Relaxed surfaces of CsNb2O5 (Pnma)

Miller indices refer to the conventional cell with roughly a = 6.6 Å, b = 3.9 Å, c = 20.0 Å. A slab's termination, or an adsorbate's site, needn't be the most stable one. Unless it was free, the lattice is the bulk crystal's, which may come from another functional.

A (001) slab (4 Cs, 8 Nb and 20 O atoms), relaxed in r2SCAN:
32
Lattice="3.9905 0 0 0 6.5757 0 0 0 33.9202" pbc="T T F"
O 0.998 2.32 8.244
Cs 2.993 4.698 8.286
Nb 0.998 1.858 9.942
O 0.998 6.386 9.85
O 2.993 1.67 10.476
O 0.998 3.714 10.669
Nb 0.998 5.409 11.478
O 2.993 5.488 11.801
O 0.998 1.084 12.217
Nb 2.993 1.181 12.546
O 2.993 2.869 13.357
O 0.998 4.906 13.545
Nb 2.993 4.722 14.073
O 2.993 0.181 14.152
Cs 0.998 1.793 15.828
O 2.993 4.327 15.802
O 2.993 1.039 18.118
Cs 0.998 5.081 18.092
Nb 2.993 1.434 19.847
O 2.993 3.469 19.769
O 0.998 1.618 20.375
O 2.993 6.157 20.563
Nb 2.993 4.468 21.374
O 0.998 4.372 21.704
O 2.993 2.2 22.119
Nb 0.998 2.121 22.442
O 0.998 0.426 23.251
O 2.993 4.958 23.444
Nb 0.998 5.145 23.979
O 0.998 3.098 24.07
Cs 2.993 1.411 25.634
O 0.998 5.608 25.676

A (001) slab with CO added as an adsorbate (1 C, 8 Cs, 16 Nb and 41 O atoms), relaxed in r2SCAN with the first 32 atoms held:
66
Lattice="3.9905 6.5757 0 -3.9905 6.5757 0 0 0 33.9202" pbc="T T F"
O 0.998 2.32 6.994
Cs -0.998 4.698 7.036
O 0.998 8.896 6.994
Cs -0.998 11.274 7.036
O -2.993 6.386 8.6
O 0.998 6.386 8.6
Nb 0.998 1.858 8.692
Nb 0.998 8.433 8.692
O -0.998 1.67 9.226
O -0.998 8.246 9.226
O 0.998 3.714 9.419
O 0.998 10.29 9.419
Nb -2.993 5.409 10.228
Nb 0.998 5.409 10.228
O -0.998 5.488 10.551
O 2.993 5.488 10.551
O -2.993 7.66 10.967
O 0.998 7.66 10.967
Nb -0.998 7.756 11.296
Nb 2.993 7.756 11.296
O -0.998 2.869 12.107
O -0.998 9.445 12.107
O 0.998 4.906 12.295
O 0.998 11.482 12.295
Nb -0.998 4.722 12.823
Nb -0.998 11.298 12.823
O -0.998 6.757 12.902
O 2.993 6.757 12.902
Cs 0.998 1.793 14.578
O -0.998 4.327 14.552
Cs 0.998 8.368 14.578
O -0.998 10.903 14.552
Cs -2.991 5.086 16.844
Cs 0.999 5.086 16.844
O -0.996 7.619 16.869
O 2.995 7.624 16.868
O -0.995 3.48 18.521
O -0.995 10.054 18.516
Nb -0.995 8.017 18.598
Nb 2.995 8.019 18.598
O -2.99 8.208 19.122
O 1 8.208 19.122
O -0.995 6.17 19.317
O 2.995 6.169 19.312
Nb -0.995 4.477 20.127
Nb -0.995 11.053 20.123
O 1.001 4.391 20.447
O 0.999 10.967 20.447
O -0.995 2.213 20.872
O -0.995 8.791 20.868
Nb 1 2.142 21.188
Nb 1 8.717 21.188
O -2.991 7.021 21.999
O 1.001 7.021 21.998
O -0.995 4.975 22.195
O 2.995 4.976 22.19
Nb -2.993 5.168 22.723
Nb 1.002 5.168 22.723
O 1.002 3.121 22.814
O 0.999 9.697 22.813
O -3.004 5.625 24.424
O 1.013 5.625 24.424
Cs -0.995 8.017 24.399
Cs 2.995 8.045 24.39
C -0.993 11.093 26.41
O 2.999 5.52 26.926

A (001) slab with CO added as an adsorbate (1 C, 8 Cs, 16 Nb and 41 O atoms), relaxed in r2SCAN with the first 32 atoms held:
66
Lattice="3.9905 6.5757 0 -3.9905 6.5757 0 0 0 33.9202" pbc="T T F"
O 0.998 2.32 6.994
Cs -0.998 4.698 7.036
O 0.998 8.896 6.994
Cs -0.998 11.274 7.036
O -2.993 6.386 8.6
O 0.998 6.386 8.6
Nb 0.998 1.858 8.692
Nb 0.998 8.433 8.692
O -0.998 1.67 9.226
O -0.998 8.246 9.226
O 0.998 3.714 9.419
O 0.998 10.29 9.419
Nb -2.993 5.409 10.228
Nb 0.998 5.409 10.228
O -0.998 5.488 10.551
O 2.993 5.488 10.551
O -2.993 7.66 10.967
O 0.998 7.66 10.967
Nb -0.998 7.756 11.296
Nb 2.993 7.756 11.296
O -0.998 2.869 12.107
O -0.998 9.445 12.107
O 0.998 4.906 12.295
O 0.998 11.482 12.295
Nb -0.998 4.722 12.823
Nb -0.998 11.298 12.823
O -0.998 6.757 12.902
O 2.993 6.757 12.902
Cs 0.998 1.793 14.578
O -0.998 4.327 14.552
Cs 0.998 8.368 14.578
O -0.998 10.903 14.552
Cs -2.993 5.081 16.843
Cs 0.997 5.08 16.844
O -0.997 7.613 16.867
O 2.992 7.614 16.867
O -0.998 3.469 18.516
O -0.997 10.045 18.516
Nb -0.997 8.009 18.596
Nb 2.992 8.01 18.596
O -2.993 8.198 19.12
O 0.998 8.196 19.12
O -0.999 6.159 19.313
O 2.994 6.159 19.313
Nb -0.998 4.468 20.123
Nb -0.998 11.044 20.122
O 0.998 4.38 20.443
O 0.997 10.952 20.444
O -0.998 2.203 20.868
O -0.997 8.779 20.868
Nb 0.998 2.127 21.187
Nb 0.998 8.702 21.19
O -2.993 7.007 21.995
O 0.998 7.004 21.993
O -0.998 4.961 22.19
O 2.993 4.961 22.19
Nb -2.993 5.153 22.723
Nb 0.998 5.153 22.721
O 0.998 3.108 22.81
O 0.997 9.68 22.814
O -2.994 5.61 24.42
O 0.998 5.613 24.421
Cs -1.008 8.006 24.405
Cs 3.004 8.011 24.409
C 1.037 3.763 26.635
O 1.053 4.605 27.386

A (001) slab with CO added as an adsorbate (1 C, 8 Cs, 16 Nb and 41 O atoms), relaxed in r2SCAN with the first 32 atoms held:
66
Lattice="3.9905 6.5757 0 -3.9905 6.5757 0 0 0 33.9202" pbc="T T F"
O 0.998 2.32 6.994
Cs -0.998 4.698 7.036
O 0.998 8.896 6.994
Cs -0.998 11.274 7.036
O -2.993 6.386 8.6
O 0.998 6.386 8.6
Nb 0.998 1.858 8.692
Nb 0.998 8.433 8.692
O -0.998 1.67 9.226
O -0.998 8.246 9.226
O 0.998 3.714 9.419
O 0.998 10.29 9.419
Nb -2.993 5.409 10.228
Nb 0.998 5.409 10.228
O -0.998 5.488 10.551
O 2.993 5.488 10.551
O -2.993 7.66 10.967
O 0.998 7.66 10.967
Nb -0.998 7.756 11.296
Nb 2.993 7.756 11.296
O -0.998 2.869 12.107
O -0.998 9.445 12.107
O 0.998 4.906 12.295
O 0.998 11.482 12.295
Nb -0.998 4.722 12.823
Nb -0.998 11.298 12.823
O -0.998 6.757 12.902
O 2.993 6.757 12.902
Cs 0.998 1.793 14.578
O -0.998 4.327 14.552
Cs 0.998 8.368 14.578
O -0.998 10.903 14.552
Cs -2.993 5.082 16.844
Cs 0.997 5.081 16.844
O -0.997 7.615 16.868
O 2.992 7.615 16.868
O -0.998 3.471 18.517
O -0.998 10.046 18.517
Nb -0.998 8.01 18.597
Nb 2.992 8.01 18.597
O -2.993 8.199 19.12
O 0.997 8.199 19.122
O -0.998 6.161 19.313
O 2.993 6.161 19.313
Nb -0.999 4.469 20.123
Nb -0.997 11.045 20.123
O 0.997 4.381 20.446
O 0.997 10.955 20.443
O -0.998 2.204 20.869
O -0.998 8.78 20.869
Nb 0.997 2.129 21.188
Nb 0.997 8.707 21.19
O -2.993 7.008 21.991
O 0.998 7.01 22
O -0.998 4.963 22.191
O 2.992 4.963 22.191
Nb -2.993 5.159 22.724
Nb 0.997 5.155 22.719
O 0.997 3.107 22.813
O 0.997 9.686 22.814
O -2.993 5.624 24.419
O 0.997 5.602 24.421
Cs -0.991 8.013 24.407
Cs 2.986 8.013 24.407
C 1.001 6.393 27.128
O 0.999 5.379 27.622

A (001) slab (8 Cs, 16 Nb and 40 O atoms), relaxed in r2SCAN with the first 32 atoms held:
64
Lattice="3.9905 6.5757 0 -3.9905 6.5757 0 0 0 33.9202" pbc="T T F"
O 0.998 2.32 6.994
Cs -0.998 4.698 7.036
O 0.998 8.896 6.994
Cs -0.998 11.274 7.036
O -2.993 6.386 8.6
O 0.998 6.386 8.6
Nb 0.998 1.858 8.692
Nb 0.998 8.433 8.692
O -0.998 1.67 9.226
O -0.998 8.246 9.226
O 0.998 3.714 9.419
O 0.998 10.29 9.419
Nb -2.993 5.409 10.228
Nb 0.998 5.409 10.228
O -0.998 5.488 10.551
O 2.993 5.488 10.551
O -2.993 7.66 10.967
O 0.998 7.66 10.967
Nb -0.998 7.756 11.296
Nb 2.993 7.756 11.296
O -0.998 2.869 12.107
O -0.998 9.445 12.107
O 0.998 4.906 12.295
O 0.998 11.482 12.295
Nb -0.998 4.722 12.823
Nb -0.998 11.298 12.823
O -0.998 6.757 12.902
O 2.993 6.757 12.902
Cs 0.998 1.793 14.578
O -0.998 4.327 14.552
Cs 0.998 8.368 14.578
O -0.998 10.903 14.552
Cs -3.002 5.08 16.841
Cs 0.989 5.08 16.841
O -1.011 7.614 16.86
O 2.98 7.612 16.859
O -1.006 3.468 18.513
O -1.006 10.045 18.515
Nb -1.007 8.007 18.59
Nb 2.984 8.007 18.589
O -3.002 8.195 19.112
O 0.989 8.195 19.112
O -1.006 6.159 19.306
O 2.984 6.158 19.305
Nb -1.007 4.467 20.119
Nb -1.007 11.044 20.12
O 0.989 4.382 20.438
O 0.988 10.958 20.437
O -1.007 2.202 20.864
O -1.007 8.779 20.863
Nb 0.988 2.133 21.177
Nb 0.988 8.708 21.177
O -3.003 7.012 21.989
O 0.988 7.012 21.989
O -1.007 4.968 22.185
O 2.983 4.971 22.188
Nb -3.002 5.159 22.716
Nb 0.988 5.159 22.716
O 0.989 3.111 22.804
O 0.986 9.687 22.804
O -3.001 5.62 24.413
O 0.987 5.62 24.414
Cs -1.007 8.001 24.365
Cs 2.983 8.002 24.363
